Relaxed structures: Pm-3n V3Si(111) on P63/mmc Al5C3N(0001)

1 cell of V3Si(111) on 4 of Al5C3N(0001), with [01-1] along [11-20]; the film is strained by +0.5% and +0.5% in the plane and −0.4% along its normal. The learned potential PET-MAD placed the film on the substrate, for up to three pairs of terminations. DFT then relaxed up to 6 Å on each side of the interface, with the rest of the substrate held and the rest of the film rigid, and the same atoms of each slab alone.

The interface (40 Al, 24 C, 8 N, 9 Si and 27 V atoms), relaxed in r2SCAN+rVV10:
108
Lattice="6.6445 0 0 -3.3223 5.7543 0 0 0 44.8" pbc="T T F"
N -1.659 2.874 6.541
N 1.663 2.874 6.541
N -3.32 5.751 6.541
N 0.002 5.751 6.541
Al 1.663 0.956 6.68
Al 4.985 0.956 6.68
Al 0.001 3.833 6.68
Al 3.324 3.833 6.68
Al 1.662 2.873 8.571
Al 4.985 2.873 8.571
Al 0.001 5.75 8.571
Al 3.324 5.75 8.571
C 1.663 0.955 8.891
C 4.985 0.955 8.891
C 0.002 3.832 8.891
C 3.324 3.832 8.891
Al 1.661 0.959 10.803
Al 4.984 0.959 10.803
Al 0 3.836 10.803
Al 3.322 3.836 10.803
C 0 0 11.793
C 3.322 0 11.793
C -1.661 2.877 11.793
C 1.661 2.877 11.793
Al 0 1.918 12.784
Al 3.322 1.918 12.784
Al -1.661 4.795 12.784
Al 1.661 4.795 12.784
C 0 1.918 14.7
C 3.322 1.918 14.7
C -1.661 4.795 14.7
C 1.661 4.795 14.7
Al 0 0 14.992
Al 3.322 0 14.992
Al -1.661 2.877 14.992
Al 1.661 2.877 14.992
N 0 0 16.982
N 3.322 0 16.982
Al 0 1.918 16.982
Al 3.322 1.918 16.982
N -1.661 2.877 16.982
N 1.661 2.877 16.982
Al -1.661 4.795 16.982
Al 1.661 4.795 16.982
Al 0 0 18.973
Al 3.322 0 18.973
Al -1.661 2.877 18.973
Al 1.661 2.877 18.973
C 0 1.918 19.265
C 3.322 1.918 19.265
C -1.661 4.795 19.265
C 1.661 4.795 19.265
Al -0.031 1.921 21.191
Al 3.34 1.943 21.191
Al -1.648 4.768 21.191
Al 1.661 4.795 21.153
C 6.615 0.002 22.154
C 1.677 2.902 22.154
C 0.013 5.728 22.154
C -1.661 2.877 22.253
Al 1.661 0.959 23.099
Al 4.934 0.867 23.199
Al 0.104 3.84 23.198
Al 3.268 3.926 23.198
C 1.662 0.96 24.949
Al -1.662 2.878 25.075
C 4.813 0.933 25.158
C 0.108 3.702 25.157
C 3.385 3.998 25.157
Al 0.005 0.255 25.627
Al 1.88 2.748 25.625
Al -0.223 5.631 25.629
V 4.61 1.363 27.161
V -0.163 3.308 27.159
V 3.86 3.957 27.161
Si 1.661 4.793 28.073
V 0.032 0.96 28.462
V 2.485 2.365 28.455
V -0.849 5.293 28.461
Si -1.66 2.874 29.209
V 4.127 0.488 29.894
V 0.84 3.325 29.892
V 3.346 4.816 29.893
Si 1.665 0.958 30.528
V -0.807 1.412 31.164
V 3.295 2.872 31.167
V -0.818 4.341 31.163
Si 1.663 4.793 31.867
V 3.33 0.958 32.534
V 0.829 2.401 32.536
V -2.489 5.268 32.533
Si -1.659 2.875 33.208
V 5.826 0.486 33.854
V 2.498 3.341 33.853
V -0.012 4.797 33.853
Si 1.663 0.955 34.545
V 4.126 1.4 35.185
V 0.045 2.865 35.187
V -2.507 4.355 35.186
Si 1.661 4.791 35.834
V -0.035 0.869 36.563
V 2.437 2.468 36.561
V -0.736 5.283 36.56
Si 4.985 2.873 37.045
V 4.262 0.53 37.788
V 0.735 3.417 37.787
V 3.312 4.67 37.786
Si 1.665 0.952 38.358

The strained slab of Pm-3n V3Si(111) alone (9 Si and 27 V atoms), relaxed in r2SCAN+rVV10:
36
Lattice="6.6445 0 0 -3.3223 5.7543 0 0 0 25.6" pbc="T T F"
V 4.419 1.477 7.266
V -0.15 3.078 7.266
V 4.074 4.08 7.266
Si 1.672 4.795 7.89
V -0.014 1.08 8.456
V 2.62 2.356 8.457
V -0.915 5.196 8.455
Si -1.651 2.877 9.272
V 4.126 0.509 9.773
V 0.832 3.31 9.772
V 3.377 4.809 9.776
Si 1.67 0.959 10.488
V -0.796 1.407 11.152
V 3.29 2.872 11.15
V -0.809 4.353 11.152
Si 1.667 4.795 11.791
V 3.334 0.958 12.484
V 0.833 2.401 12.487
V -2.485 5.268 12.484
Si -1.655 2.875 13.159
V 5.83 0.486 13.804
V 2.502 3.341 13.803
V -0.007 4.797 13.803
Si 1.667 0.955 14.495
V 4.13 1.4 15.135
V 0.049 2.865 15.138
V -2.503 4.355 15.136
Si 1.666 4.791 15.784
V -0.031 0.869 16.514
V 2.441 2.469 16.511
V -0.732 5.283 16.511
Si -1.656 2.874 16.996
V 4.266 0.53 17.739
V 0.739 3.417 17.738
V 3.317 4.67 17.736
Si 1.669 0.952 18.308

The interface (40 Al, 24 C, 8 N, 9 Si and 27 V atoms), relaxed in r2SCAN+rVV10:
108
Lattice="6.6445 0 0 -3.3223 5.7543 0 0 0 44.8" pbc="T T F"
N -1.659 2.874 6.792
N 1.663 2.874 6.792
N -3.32 5.751 6.792
N 0.002 5.751 6.792
Al 1.663 0.956 6.931
Al 4.985 0.956 6.931
Al 0.001 3.833 6.931
Al 3.324 3.833 6.931
Al 1.662 2.873 8.823
Al 4.985 2.873 8.823
Al 0.001 5.75 8.823
Al 3.324 5.75 8.823
C 1.663 0.955 9.143
C 4.985 0.955 9.143
C 0.002 3.832 9.143
C 3.324 3.832 9.143
Al 1.661 0.959 11.054
Al 4.984 0.959 11.054
Al 0 3.836 11.054
Al 3.322 3.836 11.054
C 0 0 12.044
C 3.322 0 12.044
C -1.661 2.877 12.044
C 1.661 2.877 12.044
Al 0 1.918 13.036
Al 3.322 1.918 13.036
Al -1.661 4.795 13.036
Al 1.661 4.795 13.036
C 0 1.918 14.952
C 3.322 1.918 14.952
C -1.661 4.795 14.952
C 1.661 4.795 14.952
Al 0 0 15.243
Al 3.322 0 15.243
Al -1.661 2.877 15.243
Al 1.661 2.877 15.243
N 0 0 17.234
N 3.322 0 17.234
Al 0 1.918 17.234
Al 3.322 1.918 17.234
N -1.661 2.877 17.234
N 1.661 2.877 17.234
Al -1.661 4.795 17.234
Al 1.661 4.795 17.234
Al 0 0 19.224
Al 3.322 0 19.224
Al -1.661 2.877 19.224
Al 1.661 2.877 19.224
C 0 1.918 19.516
C 3.322 1.918 19.516
C -1.661 4.795 19.516
C 1.661 4.795 19.516
Al -0.003 1.939 21.434
Al 3.306 1.906 21.434
Al -1.661 4.796 21.428
Al 1.68 4.788 21.434
C 3.308 0.022 22.427
C -1.635 2.879 22.427
C 1.662 2.878 22.435
C 3.311 5.731 22.426
Al 1.591 0.938 23.428
Al 4.984 0.96 23.415
Al 3.377 3.787 23.428
Al 0.017 3.909 23.428
C 4.984 0.96 25.311
C 1.463 0.961 25.355
C 3.422 3.665 25.355
C 0.101 4.008 25.355
Al 1.662 2.878 25.53
Al 3.175 0.153 25.742
Al -1.455 2.929 25.743
Al 3.265 5.551 25.742
Si 4.983 0.959 27.207
V 1.201 1.312 27.56
V 3.249 3.264 27.559
V 0.535 4.061 27.559
Si -1.66 4.797 28.5
V 3.259 0.998 28.868
V -0.766 2.435 28.868
V 2.493 5.201 28.867
Si 1.662 2.878 29.599
V 0.809 0.53 30.279
V 4.124 3.313 30.277
V 0.054 4.791 30.278
Si 4.984 0.96 30.885
V 2.52 1.423 31.569
V -0.029 2.867 31.571
V 2.496 4.348 31.569
Si -1.663 4.797 32.244
V 0.002 0.961 32.931
V 4.146 2.405 32.933
V 0.828 5.272 32.931
Si 1.658 2.877 33.608
V 2.503 0.5 34.23
V -0.822 3.336 34.228
V 3.295 4.799 34.23
Si 4.98 0.958 34.928
V 0.778 1.426 35.61
V 3.353 2.841 35.611
V 0.842 4.363 35.612
Si -1.664 4.794 36.128
V 3.288 0.856 36.957
V -0.909 2.473 36.958
V 2.594 5.301 36.958
Si 1.658 2.875 37.515
V 1.022 0.445 38.112
V 4.084 3.531 38.111
V -0.126 4.635 38.113

The strained slab of Pm-3n V3Si(111) alone (9 Si and 27 V atoms), relaxed in r2SCAN+rVV10:
36
Lattice="6.6445 0 0 -3.3223 5.7543 0 0 0 25.6" pbc="T T F"
Si 4.994 0.958 7.263
V 0.94 1.337 7.859
V 3.372 3.012 7.861
V 0.702 4.287 7.859
Si -1.652 4.797 8.604
V 3.29 1.031 9.06
V -0.739 2.401 9.06
V 2.465 5.205 9.061
Si 1.671 2.88 9.806
V 0.806 0.52 10.454
V 4.146 3.309 10.453
V 0.059 4.806 10.456
Si 4.992 0.961 11.118
V 2.519 1.419 11.763
V -0.022 2.876 11.762
V 2.511 4.345 11.764
Si -1.654 4.798 12.437
V 0.012 0.961 13.124
V 4.155 2.405 13.127
V 0.838 5.271 13.124
Si 1.667 2.877 13.802
V 2.513 0.5 14.424
V -0.812 3.336 14.422
V 3.304 4.799 14.424
Si 4.989 0.958 15.122
V 0.788 1.426 15.804
V 3.362 2.841 15.805
V 0.852 4.363 15.806
Si -1.655 4.793 16.322
V 3.298 0.856 17.15
V -0.899 2.472 17.151
V 2.604 5.301 17.151
Si 1.667 2.874 17.708
V 1.031 0.445 18.306
V 4.093 3.53 18.305
V -0.117 4.634 18.307

The interface (40 Al, 24 C, 8 N, 9 Si and 27 V atoms), relaxed in r2SCAN+rVV10:
108
Lattice="6.6445 0 0 -3.3223 5.7543 0 0 0 46.08" pbc="T T F"
Al 1.66 2.876 7.096
Al 4.983 2.876 7.096
Al -0.001 5.753 7.096
Al 3.322 5.753 7.096
C 0 1.917 7.339
C 3.322 1.917 7.339
C -1.662 4.794 7.339
C 1.661 4.794 7.339
Al 0.003 1.916 9.281
Al 3.326 1.916 9.281
Al -1.658 4.793 9.281
Al 1.665 4.793 9.281
C -1.66 2.875 10.287
C 1.662 2.875 10.287
C -3.322 5.753 10.287
C 0.001 5.753 10.287
Al 1.661 0.958 11.272
Al 4.984 0.958 11.272
Al 0 3.835 11.272
Al 3.323 3.835 11.272
C 1.661 0.959 13.186
C 4.983 0.959 13.186
C 0 3.836 13.186
C 3.322 3.836 13.186
Al 0 0 13.478
Al 3.322 0 13.478
Al -1.661 2.877 13.478
Al 1.661 2.877 13.478
N 0 0 15.468
N 3.322 0 15.468
Al 1.661 0.959 15.468
Al 4.983 0.959 15.468
N -1.661 2.877 15.468
N 1.661 2.877 15.468
Al 0 3.836 15.468
Al 3.322 3.836 15.468
Al 0 0 17.459
Al 3.322 0 17.459
Al -1.661 2.877 17.459
Al 1.661 2.877 17.459
C 1.661 0.959 17.75
C 4.983 0.959 17.75
C 0 3.836 17.75
C 3.322 3.836 17.75
Al 1.661 0.959 19.666
Al 4.983 0.959 19.666
Al 0 3.836 19.666
Al 3.322 3.836 19.666
C 0 0 20.657
C 3.322 0 20.657
C -1.661 2.877 20.657
C 1.661 2.877 20.657
Al -1.661 4.795 21.638
Al -0.002 1.895 21.657
Al 3.343 1.928 21.657
Al 1.642 4.808 21.657
C -1.661 4.795 23.541
C 0.01 1.871 23.578
C 3.359 1.95 23.578
C 1.616 4.811 23.578
Al 1.662 2.877 23.83
Al 3.275 0.031 23.886
Al -1.61 2.903 23.887
Al 3.32 5.697 23.886
Al 0.103 1.869 25.785
Al 3.315 2.031 25.787
N 1.662 2.877 25.768
Al 1.568 4.732 25.784
N 3.266 0.074 25.917
N -1.567 2.889 25.918
N 3.286 5.668 25.918
Al -1.661 4.795 26.094
V 3.56 0.459 27.918
V -1.378 2.444 27.92
V 2.804 5.728 27.919
Si -1.661 4.795 28.801
V 0.734 1.528 29.252
V 3.294 2.752 29.252
V 0.952 4.354 29.252
Si 4.983 0.959 29.992
V 2.505 0.529 30.599
V -0.796 3.322 30.602
V 3.274 4.784 30.602
Si 1.662 2.878 31.281
V 0.039 0.967 31.91
V 4.126 2.426 31.91
V 0.821 5.238 31.911
Si -1.659 4.796 32.584
V 2.497 1.435 33.273
V -0.002 2.875 33.273
V 2.496 4.323 33.276
Si 4.985 0.96 33.947
V 0.829 0.494 34.592
V 4.145 3.347 34.592
V 0.014 4.792 34.593
Si 1.661 2.878 35.284
V 3.278 0.967 35.924
V -0.802 2.434 35.925
V 2.506 5.234 35.926
Si -1.663 4.797 36.573
V 0.887 1.364 37.299
V 3.359 2.964 37.3
V 0.737 4.305 37.303
Si 4.983 0.96 37.785
V 2.592 0.414 38.528
V -0.942 3.306 38.525
V 3.329 4.912 38.527
Si 1.659 2.874 39.097
